Relaxed structures from a DFT study of an O vacancy in a stack of amorphous Al2O3 between TaN(001) electrodes

They can include metastable forms and reference structures, such as a clean host or a free molecule. Learned potentials proposed many of the starting structures, and made any amorphous part.

A periodic cell (Al74N65O110Ta65, net moment 1 μB), relaxed in r2SCAN:
314
Lattice="11.2093 0 0 0 11.2093 0 0.1236 -0.2526 26.5632" pbc="T T T"
N 6.225 4.515 0.044
N 7.108 0.202 0.128
Ta 1.958 1.441 0.145
Ta 6.517 2.271 0.073
Ta 10.852 3.047 0.091
N 1.832 3.628 0.068
Ta 4.085 4.039 0.125
Ta 8.339 5.048 0.066
Ta 5.798 6.69 0.115
N 9.607 9.658 0.058
Ta 4.979 11.044 0.132
Ta 9.284 0.612 0.188
Ta 1.438 5.787 0.171
Ta 10.026 7.469 0.175
Ta 3.205 8.207 0.188
Ta 0.506 10.245 0.202
Ta 8.758 2.933 1.985
Ta 10.343 5.447 2.011
N 7.597 9.27 1.983
Ta 4.578 2.032 2.087
Ta 7.807 7.093 2.135
N 2.58 1.5 2.174
Ta 1.692 3.432 2.236
Ta 6 4.38 2.236
Ta 3.382 6.274 2.163
N 5.605 6.578 2.236
Ta 1.037 7.732 2.25
Ta 5.408 8.807 2.205
N 0.559 9.714 2.237
Ta 9.657 9.889 2.206
Ta 2.437 10.641 2.222
N 4.716 10.95 2.186
N 9.032 0.806 2.341
N 6.754 2.335 2.307
N 10.808 3.306 2.337
N 1.319 5.518 2.328
N 9.977 7.624 2.345
N 3.173 8.541 2.274
Ta 6.939 0.14 2.358
Ta 11.176 1.154 2.354
N 3.799 4.113 2.384
N 8.173 4.973 2.368
N 10.501 5.421 4.245
Ta 7.312 9.329 4.178
Ta 2.04 1.433 4.284
N 8.655 2.755 4.346
Ta 5.683 6.835 4.334
Ta 0.4 10.295 4.31
N 4.297 1.836 4.357
N 6.167 4.667 4.409
Ta 1.438 5.923 4.45
N 3.609 6.177 4.395
N 7.799 7.128 4.448
Ta 2.959 8.329 4.379
N 2.642 10.528 4.445
Ta 4.926 11.019 4.36
Ta 9.147 0.563 4.5
Ta 6.483 2.435 4.505
N 1.768 3.638 4.505
Ta 4.081 3.962 4.522
Ta 9.943 7.434 4.545
N 0.794 8.093 4.457
N 5.148 8.903 4.496
N 9.501 9.6 4.491
N 7.008 0.276 4.632
Ta 10.727 3.36 4.583
Ta 8.354 4.965 4.588
N 11.155 1.207 4.679
N 7.381 9.244 6.223
N 2.313 1.432 6.51
Ta 10.265 5.37 6.514
N 1.212 5.663 6.547
N 5.605 6.644 6.526
N 3.278 8.503 6.475
N 6.554 2.121 6.63
Ta 8.546 2.934 6.602
N 3.829 4.236 6.6
Ta 6.051 4.41 6.638
Ta 3.32 6.36 6.599
Ta 1.027 7.926 6.638
N 0.37 10.039 6.551
N 4.78 11.02 6.629
N 9.135 0.715 6.738
Ta 4.385 2.056 6.652
N 10.751 3.162 6.662
N 10.034 7.561 6.745
Ta 1.742 3.541 6.783
N 8.105 5.054 6.793
Ta 7.779 7.215 6.774
Ta 5.406 8.855 6.838
Ta 9.387 9.684 6.811
Ta 2.543 10.504 6.803
Ta 7.004 0.027 6.917
Ta 0.183 1.009 6.899
Ta 1.417 5.816 8.637
Ta 3.021 8.484 8.648
Ta 6.409 2.457 8.746
Ta 10.938 3.295 8.73
Ta 3.906 4.098 8.732
N 8.6 2.911 8.818
N 6.027 4.627 8.839
N 10.39 5.441 8.843
N 3.512 6.318 8.773
Ta 5.655 6.859 8.847
Ta 0.506 10.246 8.777
Ta 8.956 0.555 8.898
Ta 2.098 1.684 8.859
N 4.294 1.94 8.897
Ta 8.048 5.284 8.876
Ta 9.684 7.657 8.869
N 0.876 7.99 8.945
Ta 4.926 10.975 8.85
N 1.792 3.781 9.017
N 5.11 8.907 9.048
N 11.13 1.148 9.138
Ta 7.354 9.299 9.101
N 9.578 9.758 9.119
N 2.642 10.677 9.1
N 6.903 0.315 9.153
N 7.67 7.169 9.781
Al 8.509 3.002 10.814
O 8.606 4.841 10.802
O 1.208 5.889 10.816
O 9.183 1.238 10.876
O 6.607 2.718 10.868
O 10.678 3.406 10.857
O 3.864 4.256 10.857
Al 10.42 5.362 10.887
O 10.326 7.321 10.922
Al 0.97 7.878 10.902
O 2.913 8.445 10.893
O 1.685 1.716 10.985
Al 2.763 10.351 11.008
O 4.558 10.83 10.963
Al 11.028 1.578 11.057
O 0.866 9.873 11.057
O 7.364 9.256 11.15
Al 4.319 7.356 11.514
Al 6.976 7.495 11.496
Al 5.211 3.465 11.714
Al 2.51 5.017 11.721
Al 5.301 0.469 12.273
O 4.357 2.008 12.43
O 7.107 0.241 12.52
O 2.613 0.024 12.619
Al 2.495 1.913 12.555
O 8.676 2.962 12.647
O 3.143 6.423 12.616
O 5.568 8.002 12.617
Al 8.059 9.89 12.594
O 11.086 0.711 12.697
O 10.357 5.592 12.729
O 9.763 9.406 12.736
Al 0.202 10.093 12.744
Al 10.102 7.491 12.807
O 0.765 7.936 12.769
O 2.003 3.792 12.873
O 5.686 4.488 12.993
Al 8.025 1.502 13.289
Al 9.508 4.265 13.432
Al 2.25 7.533 13.716
O 3.434 8.824 13.817
O 4.971 10.944 13.981
Al 5.402 9.027 14.064
O 7.379 9.224 14.116
Al 2.923 10.443 14.137
O 6.697 2.147 14.282
Al 6.631 3.944 14.266
Al 10.968 1.327 14.354
O 1.633 1.904 14.37
O 1.03 10.007 14.393
O 9.119 0.753 14.473
O 8.219 4.763 14.484
O 10.587 3.146 14.553
Al 1.394 3.824 14.566
O 9.866 7.556 14.698
Al 5.645 1.01 15.153
O 1.654 7.003 15.338
Al 8.298 8.269 15.318
O 2.81 -0.048 15.742
Al 11.064 6.612 15.713
O 5.262 8.555 15.677
O 2.689 3.682 15.785
O 4.502 2.067 15.927
O 6.164 4.395 15.931
Al 8.577 0.124 16.026
O 11.211 0.619 16.004
Al 2.726 1.792 15.953
O 4.158 5.846 16.031
O 7.323 6.887 15.995
Al 10.23 4.076 16.148
Al 1.19 10.511 16.105
Al 7.833 5.159 16.219
O 6.785 0.241 16.273
Al 5.51 7.008 16.272
Al 4.423 4.017 16.379
O 8.774 9.637 16.523
O 9.596 5.718 16.636
O 8.553 3.538 16.686
Al 2.665 6.367 16.725
O 9.246 1.071 17.401
O 11.22 7.271 17.433
O 1.815 1.577 17.502
Al 11.145 1.562 17.535
O 11.035 3.351 17.545
O 0.969 9.771 17.707
Al 8.202 2.386 17.922
O 2.982 7.694 17.874
Al 6.176 0.193 17.994
O 5.574 6.966 18.002
O 2.047 5.321 18.06
O 6.517 1.983 18.187
O 4.347 3.878 18.159
Al 9.724 6.516 18.287
Al 1.32 8.079 18.312
Al 8.716 9.646 18.35
O 4.887 10.353 18.345
O 8.567 7.913 18.483
Al 0.652 4.459 18.665
O 8.11 5.597 18.725
Al 7.067 7.067 18.872
O 7.482 10.765 19.056
Al 2.383 1.584 19.201
O 11.198 1.086 19.28
Al 5.42 2.907 19.289
Al 4.395 7.551 19.281
Al 0.523 10.533 19.333
O 4.151 1.564 19.408
Al 3.226 4.62 19.376
O 10.101 9.806 19.364
O 8.819 2.876 19.524
O 1.769 3.315 19.519
O 10.729 5.58 19.487
O 2.264 11.021 19.597
Al 3.946 10.414 19.764
O 6.292 4.32 20.016
Al 8.012 4.412 20.038
O 1.134 7.777 20.021
O 4.081 5.999 20.086
O 6.213 7.944 20.104
O 3.523 8.762 20.328
Al 9.949 1.79 20.445
O 4.082 3.592 20.836
Al 7.389 0.111 20.882
O 6.359 1.788 20.907
O 9.178 0.38 21.109
O 1.617 5.173 21.141
Al 0.221 6.489 21.074
O 0.564 10.094 21.128
Al 9.857 9.662 21.178
O 4.639 -0.139 21.263
O 2.333 1.644 21.286
Al 4.312 1.714 21.254
O 10.851 3.008 21.334
Al 5.133 5.034 21.28
Al 1.451 3.333 21.351
O 10.188 7.813 21.448
Al 2.014 8.667 21.379
O 7.908 9.534 21.514
O 8.443 4.932 21.613
Al 6.771 8.059 21.798
Al 1.627 0.125 21.907
O 5.951 6.411 22.08
Al 9.685 3.937 22.456
O 10.806 5.367 22.649
O 1.491 7.393 22.574
O 2.616 10.05 22.624
O 6.838 0.164 22.728
O 8.502 2.583 22.727
Al 6.622 2.279 22.772
O 5.398 8.751 22.807
Al 5.209 10.52 22.848
O 6.112 4.122 22.882
Al 1.976 5.394 22.936
O 7.993 7.275 22.932
O 0.432 0.815 22.988
O 4.776 1.869 22.956
O 1.77 3.546 23.089
O 3.764 5.636 23.08
Al 7.39 5.578 23.07
Al 9.598 7.855 23.114
O 9.865 9.701 23.115
Al 8.201 10.461 23.449
Al 4.689 7.226 23.506
Al 0.997 2.216 24.003
Al 4.873 4.578 24.18
Al 10.866 10.921 24.159
O 10.621 3.072 24.337
O 8.715 4.908 24.278
O 9.162 0.454 24.446
O 4.503 10.887 24.447
Al 8.76 2.263 24.475
Al 10.608 5.359 24.454
O 10.511 7.267 24.503
Al 1.222 7.691 24.458
O 3.22 8.129 24.512
Al 2.834 10.002 24.49
O 2.445 1.301 24.576
Al 4.179 1.695 24.584
O 6.895 2.096 24.589
O 1.342 5.801 24.578
O 5.768 6.203 24.571
O 7.57 9.332 24.577
O 0.951 9.615 24.575
N 0.144 0.719 25.757
N 10.649 5.03 26.317
N 8.798 2.551 26.354
Ta 7.481 8.998 26.44
N 4.398 1.608 26.464
N 3.729 5.876 26.546
N 8.032 6.94 26.454
N 1.152 7.747 26.496
N 5.388 8.599 26.517
N 2.843 10.254 26.479

A periodic cell (Al74N65O110Ta65), relaxed in HSE06:
314
Lattice="11.2093 0 0 0 11.2093 0 0.1236 -0.2526 26.5632" pbc="T T T"
N 7.098 0.183 0.14
Ta 6.511 2.24 0.073
Ta 10.839 3.028 0.103
N 1.808 3.621 0.09
Ta 4.082 4.034 0.143
N 6.225 4.499 0.063
Ta 8.348 5.033 0.096
Ta 5.732 6.669 0.147
N 9.602 9.65 0.074
Ta 4.968 11.067 0.143
Ta 9.264 0.604 0.211
Ta 1.949 1.443 0.161
Ta 1.464 5.768 0.182
Ta 10.006 7.456 0.21
Ta 3.217 8.201 0.194
Ta 0.505 10.231 0.222
Ta 8.746 2.936 1.999
Ta 10.335 5.459 2.035
N 7.587 9.287 2.007
Ta 4.575 2.034 2.083
Ta 3.373 6.255 2.146
N 2.585 1.492 2.183
Ta 5.984 4.383 2.228
Ta 7.78 7.104 2.181
Ta 5.41 8.791 2.219
Ta 9.667 9.902 2.205
Ta 2.435 10.642 2.228
N 4.732 10.94 2.197
N 6.739 2.349 2.304
N 10.805 3.32 2.331
Ta 1.704 3.427 2.257
N 1.307 5.518 2.325
N 5.582 6.57 2.274
Ta 1.028 7.727 2.3
N 3.164 8.518 2.271
N 0.562 9.704 2.257
Ta 6.934 0.157 2.373
N 9.028 0.803 2.366
Ta 11.159 1.165 2.374
N 3.802 4.107 2.403
N 8.159 4.982 2.376
N 9.967 7.629 2.361
Ta 7.298 9.347 4.183
Ta 2.044 1.435 4.294
N 4.288 1.849 4.312
N 8.658 2.766 4.321
N 10.492 5.401 4.26
Ta 5.717 6.81 4.346
Ta 0.406 10.304 4.315
Ta 1.419 5.933 4.444
N 3.596 6.189 4.407
Ta 2.941 8.324 4.373
N 2.649 10.529 4.441
Ta 4.919 11.051 4.385
Ta 9.146 0.611 4.528
Ta 6.481 2.379 4.511
N 1.766 3.651 4.511
N 6.128 4.596 4.457
N 7.799 7.13 4.457
Ta 9.928 7.424 4.528
N 0.77 8.1 4.481
N 5.143 8.891 4.479
N 9.495 9.631 4.48
N 7.024 0.267 4.647
Ta 10.762 3.337 4.574
Ta 4.034 3.958 4.551
Ta 8.348 4.931 4.6
N 11.16 1.201 4.686
N 7.364 9.243 6.215
N 2.321 1.446 6.524
Ta 10.268 5.384 6.505
N 3.257 8.496 6.463
Ta 4.424 2.071 6.564
Ta 8.597 2.939 6.553
N 3.793 4.223 6.63
N 1.206 5.686 6.551
Ta 3.308 6.356 6.606
N 5.582 6.659 6.557
Ta 1.038 7.937 6.628
N 0.373 10.043 6.551
N 4.793 11.046 6.616
N 6.595 2.189 6.66
N 10.754 3.166 6.655
Ta 6.016 4.425 6.747
Ta 7.79 7.23 6.749
N 10.02 7.568 6.731
N 9.145 0.719 6.763
Ta 1.699 3.555 6.779
N 8.099 5.043 6.791
Ta 5.366 8.897 6.779
Ta 9.374 9.691 6.804
Ta 2.544 10.506 6.784
Ta 7.03 0.031 6.915
Ta 0.182 1.006 6.902
Ta 1.446 5.793 8.634
Ta 3.077 8.504 8.642
Ta 6.402 2.564 8.75
Ta 10.929 3.322 8.721
Ta 3.958 4.174 8.742
Ta 5.734 6.846 8.677
Ta 2.107 1.715 8.825
N 4.33 1.979 8.822
N 8.607 2.95 8.84
N 3.543 6.345 8.776
Ta 9.683 7.67 8.844
Ta 0.538 10.284 8.753
Ta 4.981 10.947 8.819
Ta 8.98 0.536 8.896
Ta 8.061 5.279 8.86
N 10.398 5.455 8.865
N 0.92 8.004 8.905
N 1.818 3.783 8.996
N 6.03 4.697 8.979
N 6.938 0.355 9.119
N 11.143 1.178 9.131
N 5.162 8.852 9.066
Ta 7.337 9.295 9.127
N 9.601 9.772 9.09
N 2.684 10.702 9.055
N 7.476 7.143 9.829
Al 8.562 2.965 10.822
O 10.69 3.411 10.825
O 1.22 5.904 10.827
O 9.227 1.234 10.922
O 6.604 2.697 10.851
O 3.873 4.336 10.891
O 8.604 4.861 10.88
Al 10.547 5.371 10.895
O 10.331 7.376 10.854
Al 0.929 7.934 10.851
O 2.919 8.507 10.875
O 4.589 10.872 10.934
O 1.732 1.68 10.978
O 0.884 9.913 11.025
Al 2.754 10.466 10.953
Al 11.071 1.584 11.066
O 7.519 9.3 11.197
Al 5.229 3.488 11.675
Al 7.328 7.534 11.676
Al 2.505 5.045 11.774
Al 3.967 7.82 12.129
Al 5.351 0.533 12.224
O 4.385 2.045 12.429
O 7.146 0.349 12.539
O 5.65 8.026 12.507
O 2.67 0.016 12.604
Al 2.517 1.908 12.572
O 8.585 3.15 12.643
Al 8.182 10.075 12.586
O 11.154 0.692 12.718
Al 8.606 5.032 12.732
O 10.274 5.658 12.686
O 0.694 7.985 12.716
Al 0.268 10.072 12.742
O 3.008 6.456 12.757
Al 10.019 7.513 12.782
O 9.814 9.46 12.764
O 1.994 3.779 12.881
O 5.832 4.53 12.892
Al 8.051 1.661 13.312
O 3.359 8.779 13.543
Al 2.024 7.603 13.815
O 5.024 10.911 13.937
Al 5.688 9.097 14.004
O 7.481 9.297 14.106
Al 3.006 10.421 14.105
O 1.767 1.809 14.324
O 6.674 2.178 14.315
Al 6.56 3.952 14.301
O 9.123 0.791 14.439
Al 11.022 1.296 14.379
O 8.076 4.888 14.41
O 1.155 9.887 14.391
Al 1.328 3.754 14.569
O 9.891 7.592 14.718
O 10.847 3 14.819
Al 5.648 1.012 15.156
Al 8.363 8.292 15.339
O 1.598 7.098 15.433
O 5.125 8.494 15.461
O 2.882 -0.11 15.735
Al 11.017 6.577 15.746
O 2.656 3.661 15.774
Al 2.744 1.766 15.915
O 4.504 2.065 15.921
O 6.087 4.456 15.929
Al 8.589 0.156 15.999
O 11.235 0.497 15.991
O 7.275 6.974 15.979
Al 10.195 4.089 16.07
Al 7.796 5.23 16.139
O 4.093 5.86 16.066
Al 1.261 10.449 16.113
Al 5.448 7.036 16.242
O 6.786 0.238 16.267
Al 4.357 4.035 16.402
O 8.782 9.675 16.522
O 8.485 3.585 16.593
O 9.514 5.748 16.634
Al 2.604 6.364 16.767
O 9.246 1.141 17.333
O 1.81 1.582 17.452
Al 11.14 1.588 17.456
O 11.177 7.245 17.478
O 10.963 3.38 17.554
O 0.986 9.737 17.718
Al 8.2 2.453 17.87
O 2.948 7.684 17.908
Al 6.199 0.222 18.006
O 5.548 7.079 17.973
O 2.015 5.316 18.097
O 6.521 2.01 18.18
O 4.311 3.881 18.177
Al 9.68 6.506 18.302
Al 1.281 8.056 18.346
Al 8.724 9.66 18.349
O 4.907 10.389 18.362
O 8.54 7.934 18.463
Al 0.606 4.453 18.665
O 8.072 5.636 18.782
Al 7.038 7.106 18.863
O 7.504 10.787 19.053
O 11.179 1.091 19.214
Al 2.374 1.598 19.161
Al 5.403 2.913 19.287
Al 4.363 7.56 19.291
Al 0.524 10.553 19.312
O 4.14 1.578 19.418
Al 3.19 4.624 19.41
O 10.109 9.8 19.366
O 8.803 2.901 19.495
O 1.74 3.302 19.518
O 10.697 5.576 19.511
O 2.259 -0.161 19.561
Al 3.934 10.438 19.763
O 6.27 4.306 20.038
Al 7.989 4.418 20.054
O 4.08 6 20.086
O 1.125 7.758 20.055
O 6.191 7.933 20.124
O 3.5 8.784 20.326
Al 9.945 1.795 20.385
Al 7.404 0.119 20.895
O 6.361 1.771 20.926
O 4.055 3.598 20.855
O 9.187 0.395 21.091
O 1.61 5.162 21.143
Al 0.204 6.478 21.085
O 0.572 10.109 21.113
Al 9.86 9.667 21.182
O 4.599 -0.13 21.282
O 2.319 1.638 21.305
Al 4.288 1.719 21.266
O 10.834 2.988 21.326
Al 5.117 5.034 21.296
Al 1.436 3.32 21.353
Al 1.997 8.664 21.394
O 10.191 7.818 21.473
O 7.913 9.534 21.513
O 8.433 4.913 21.632
Al 6.764 8.057 21.809
Al 1.618 0.124 21.929
O 5.937 6.408 22.106
Al 9.681 3.919 22.457
O 1.488 7.382 22.598
O 2.59 10.036 22.646
O 6.833 0.141 22.74
O 10.803 5.346 22.666
Al 6.615 2.279 22.785
O 8.495 2.58 22.757
O 5.392 8.75 22.818
O 6.108 4.123 22.899
Al 1.96 5.391 22.944
O 7.99 7.267 22.93
Al 5.195 10.52 22.852
O 0.43 0.803 23.021
O 4.77 1.872 22.968
O 1.751 3.544 23.09
O 3.754 5.632 23.091
Al 7.392 5.568 23.083
Al 9.589 7.861 23.131
O 9.861 9.708 23.124
Al 4.693 7.214 23.514
Al 8.192 10.448 23.478
Al 0.993 2.217 24.007
Al 4.869 4.576 24.194
Al 10.858 10.915 24.19
O 8.714 4.91 24.304
O 10.625 3.055 24.374
O 9.153 0.443 24.473
Al 8.754 2.252 24.496
Al 10.593 5.352 24.476
O 10.496 7.26 24.523
Al 1.209 7.676 24.482
O 3.216 8.123 24.537
Al 2.822 9.983 24.507
O 4.482 10.887 24.452
O 2.432 1.315 24.604
Al 4.17 1.683 24.593
O 6.888 2.083 24.601
O 1.331 5.789 24.596
O 5.753 6.202 24.598
O 7.588 9.309 24.608
O 0.941 9.599 24.605
N 0.13 0.693 25.795
N 8.789 2.54 26.37
N 10.65 5.026 26.35
N 4.386 1.62 26.471
N 3.714 5.863 26.525
N 7.987 6.922 26.515
N 1.15 7.721 26.527
N 5.394 8.605 26.542
Ta 7.483 8.985 26.471
N 2.835 10.251 26.497

A periodic cell (Al74N65O110Ta65, net moment 1 μB), relaxed in HSE06:
314
Lattice="11.2093 0 0 0 11.2093 0 0.1236 -0.2526 26.5632" pbc="T T T"
N 7.851 7.176 0.017
N 7.096 0.23 0.127
Ta 6.537 2.297 0.113
Ta 10.858 3.055 0.115
N 1.832 3.63 0.071
N 6.208 4.513 0.07
Ta 8.333 5.025 0.094
Ta 5.708 6.674 0.129
N 9.6 9.691 0.084
Ta 9.284 0.632 0.203
Ta 1.97 1.444 0.174
Ta 4.079 4.052 0.158
Ta 1.467 5.78 0.175
Ta 9.989 7.498 0.207
Ta 3.223 8.227 0.205
Ta 0.509 10.248 0.237
Ta 4.973 10.985 0.174
Ta 8.716 2.946 2.014
Ta 10.268 5.477 2.045
N 7.613 9.229 2.024
Ta 4.581 2.064 2.121
Ta 3.404 6.292 2.15
N 2.597 1.536 2.198
Ta 1.664 3.433 2.239
N 5.664 6.648 2.242
Ta 7.936 7.073 2.225
Ta 5.388 8.871 2.192
Ta 9.678 9.908 2.223
Ta 2.437 10.673 2.249
N 4.69 11.005 2.223
N 9.012 0.82 2.349
N 6.732 2.342 2.344
N 10.769 3.348 2.313
Ta 5.982 4.396 2.257
N 1.296 5.542 2.277
Ta 1.088 7.744 2.302
N 10.053 7.704 2.317
N 3.172 8.559 2.312
N 0.577 9.719 2.263
Ta 6.931 0.122 2.359
Ta 11.148 1.177 2.373
N 3.774 4.134 2.384
N 8.123 4.953 2.366
Ta 7.309 9.354 4.181
Ta 2.038 1.453 4.288
N 10.518 5.423 4.267
Ta 5.658 6.837 4.35
Ta 0.406 10.305 4.317
N 4.299 1.863 4.384
N 8.661 2.789 4.374
N 6.173 4.697 4.402
Ta 1.446 5.935 4.387
N 3.596 6.206 4.389
Ta 9.905 7.441 4.424
Ta 2.973 8.366 4.433
Ta 4.919 11.036 4.368
Ta 9.134 0.577 4.507
Ta 6.482 2.474 4.536
N 1.773 3.655 4.476
Ta 4.093 3.99 4.487
N 7.757 7.161 4.496
N 0.788 8.081 4.481
N 5.164 8.924 4.484
N 9.501 9.62 4.479
N 2.644 10.552 4.462
N 6.996 0.299 4.619
Ta 10.762 3.358 4.566
Ta 8.357 5.013 4.565
N 11.148 1.202 4.671
N 7.396 9.258 6.217
N 2.309 1.486 6.537
Ta 10.244 5.34 6.507
N 1.176 5.75 6.51
N 5.607 6.646 6.517
N 3.314 8.513 6.492
N 0.356 10.044 6.546
N 6.579 2.153 6.633
Ta 8.584 2.963 6.62
N 10.764 3.135 6.635
N 3.815 4.236 6.567
Ta 6.031 4.423 6.604
Ta 3.313 6.356 6.612
Ta 1.062 7.975 6.627
N 4.786 11.021 6.636
N 9.137 0.721 6.74
Ta 4.396 2.069 6.673
Ta 1.716 3.622 6.728
N 10.036 7.551 6.663
N 8.067 5.066 6.756
Ta 7.782 7.227 6.77
Ta 5.427 8.853 6.832
Ta 9.395 9.682 6.784
Ta 2.533 10.522 6.761
Ta 7.011 0.033 6.901
Ta 0.194 0.996 6.89
Ta 1.422 5.761 8.617
Ta 3.048 8.475 8.625
Ta 6.422 2.412 8.73
Ta 10.926 3.306 8.701
Ta 3.963 4.079 8.698
Ta 2.066 1.693 8.848
N 8.613 2.94 8.816
N 6.05 4.611 8.809
Ta 8.056 5.301 8.829
N 3.509 6.312 8.767
Ta 5.651 6.869 8.813
Ta 9.713 7.669 8.83
Ta 0.513 10.258 8.756
Ta 4.941 11.01 8.838
Ta 8.982 0.548 8.878
N 4.29 1.926 8.898
N 10.364 5.448 8.854
N 0.905 7.98 8.892
N 1.826 3.752 8.963
N 5.12 8.933 9.028
N 6.932 0.307 9.144
N 11.133 1.154 9.119
Ta 7.364 9.303 9.096
N 9.582 9.764 9.09
N 2.651 10.666 9.062
N 7.693 7.17 9.744
O 6.609 2.68 10.811
Al 8.519 2.94 10.791
O 10.673 3.426 10.801
O 3.869 4.244 10.834
O 1.206 5.848 10.812
O 9.213 1.234 10.866
O 8.55 4.836 10.88
Al 10.524 5.379 10.876
O 10.368 7.367 10.873
Al 0.983 7.904 10.862
O 2.918 8.435 10.855
O 4.586 10.841 10.937
O 1.692 1.713 10.97
O 0.875 9.866 11.02
Al 2.792 10.34 10.975
Al 11.044 1.606 11.059
O 7.396 9.24 11.153
Al 6.915 7.496 11.436
Al 4.306 7.347 11.492
Al 5.216 3.422 11.651
Al 2.518 4.982 11.726
Al 5.331 0.461 12.269
O 4.377 1.992 12.404
O 7.148 0.278 12.522
Al 2.515 1.876 12.55
O 2.634 -0.019 12.567
O 8.598 3.063 12.622
O 3.146 6.409 12.593
O 5.548 8.02 12.581
Al 8.07 9.918 12.594
O 11.102 0.713 12.685
Al 8.609 4.884 12.721
O 10.188 5.679 12.672
O 0.797 7.93 12.737
O 9.777 9.396 12.708
Al 0.216 10.111 12.709
Al 10.175 7.528 12.802
O 2.002 3.758 12.87
O 5.804 4.448 12.883
Al 8.053 1.576 13.31
Al 2.263 7.523 13.71
O 3.427 8.827 13.783
Al 5.385 9.019 14.041
O 4.988 10.934 13.963
O 7.387 9.194 14.085
Al 2.896 10.441 14.117
O 1.772 1.777 14.308
O 6.677 2.124 14.3
Al 6.528 3.894 14.299
Al 11.029 1.263 14.383
O 8.037 4.857 14.37
O 1.029 10.017 14.363
O 9.136 0.761 14.461
Al 1.341 3.729 14.555
O 9.862 7.572 14.679
O 10.858 2.982 14.799
Al 5.643 0.974 15.167
O 1.654 7.038 15.329
Al 8.298 8.275 15.322
O 5.231 8.537 15.644
Al 11.055 6.563 15.68
O 2.828 -0.12 15.762
O 2.662 3.637 15.764
Al 2.739 1.743 15.928
O 4.503 2.037 15.934
O 6.097 4.393 15.932
Al 8.593 0.142 16.02
O 11.223 0.528 16.03
O 7.289 6.912 16
Al 10.226 4.073 16.06
Al 7.808 5.184 16.115
O 4.122 5.841 16.059
Al 1.208 10.448 16.117
O 6.796 0.237 16.287
Al 5.476 7.013 16.286
Al 4.364 4.007 16.4
O 8.773 9.652 16.518
O 8.509 3.554 16.573
O 9.536 5.722 16.598
Al 2.622 6.369 16.728
O 9.245 1.118 17.368
O 11.214 7.226 17.422
O 1.816 1.594 17.48
Al 11.146 1.593 17.486
O 10.974 3.382 17.557
O 0.971 9.73 17.725
Al 8.205 2.443 17.869
O 2.957 7.677 17.894
Al 6.206 0.207 18.015
O 5.559 7.001 18.015
O 2.041 5.31 18.072
O 6.53 1.999 18.197
O 4.325 3.864 18.176
Al 9.699 6.491 18.259
Al 1.292 8.045 18.33
Al 8.723 9.645 18.348
O 4.912 10.382 18.383
O 8.56 7.915 18.46
Al 0.629 4.462 18.651
O 8.103 5.614 18.774
Al 7.062 7.078 18.873
O 7.505 10.768 19.07
O 11.191 1.088 19.238
Al 2.379 1.595 19.182
Al 5.413 2.903 19.293
Al 4.373 7.548 19.294
Al 0.523 10.541 19.32
O 4.146 1.57 19.434
Al 3.209 4.617 19.388
O 10.102 9.801 19.374
O 8.812 2.895 19.497
O 1.753 3.317 19.527
O 10.719 5.589 19.489
O 2.26 -0.17 19.588
Al 3.94 10.432 19.78
O 6.28 4.306 20.035
O 1.124 7.767 20.046
Al 7.999 4.41 20.051
O 4.072 5.993 20.097
O 6.217 7.924 20.128
O 3.51 8.772 20.336
Al 9.948 1.792 20.391
Al 7.408 0.115 20.903
O 6.368 1.769 20.941
O 4.067 3.595 20.861
O 9.19 0.396 21.104
Al 0.202 6.486 21.072
O 0.567 10.106 21.125
O 1.593 5.173 21.16
Al 9.86 9.67 21.188
O 4.607 -0.133 21.299
O 2.324 1.647 21.307
Al 4.298 1.719 21.278
O 10.839 2.99 21.329
Al 5.126 5.031 21.287
Al 1.441 3.33 21.357
Al 1.997 8.666 21.394
O 10.192 7.821 21.479
O 7.915 9.536 21.535
O 8.433 4.91 21.634
Al 6.769 8.056 21.816
Al 1.622 0.128 21.92
O 5.93 6.407 22.114
Al 9.691 3.92 22.445
O 1.486 7.392 22.604
O 10.788 5.351 22.68
O 2.589 10.043 22.652
O 6.842 0.148 22.761
Al 6.622 2.276 22.798
O 8.505 2.587 22.766
O 5.395 8.748 22.829
O 6.109 4.121 22.899
Al 1.952 5.399 22.949
O 7.991 7.26 22.934
Al 5.207 10.519 22.868
O 0.449 0.813 23.03
O 4.778 1.869 22.985
O 1.758 3.549 23.096
O 3.744 5.637 23.108
Al 7.392 5.563 23.084
Al 9.588 7.866 23.137
O 9.87 9.714 23.133
Al 4.691 7.21 23.512
Al 8.201 10.448 23.491
Al 1.011 2.224 24.026
Al 4.859 4.566 24.184
Al 10.87 10.925 24.191
O 8.698 4.917 24.332
O 10.64 3.078 24.392
O 9.165 0.454 24.483
Al 8.76 2.265 24.5
Al 10.58 5.353 24.486
O 10.492 7.27 24.534
Al 1.212 7.684 24.484
O 3.202 8.13 24.547
Al 2.824 9.992 24.509
O 4.495 10.881 24.472
O 2.456 1.317 24.624
Al 4.199 1.672 24.617
O 6.896 2.103 24.621
O 1.319 5.795 24.601
O 5.749 6.194 24.6
O 7.607 9.302 24.619
O 0.943 9.609 24.624
N 0.148 0.718 25.797
N 8.812 2.549 26.375
N 10.638 5.06 26.373
N 4.441 1.609 26.5
N 3.696 5.876 26.512
N 1.145 7.718 26.547
N 5.38 8.58 26.5
Ta 7.452 9.064 26.5
N 2.841 10.254 26.515
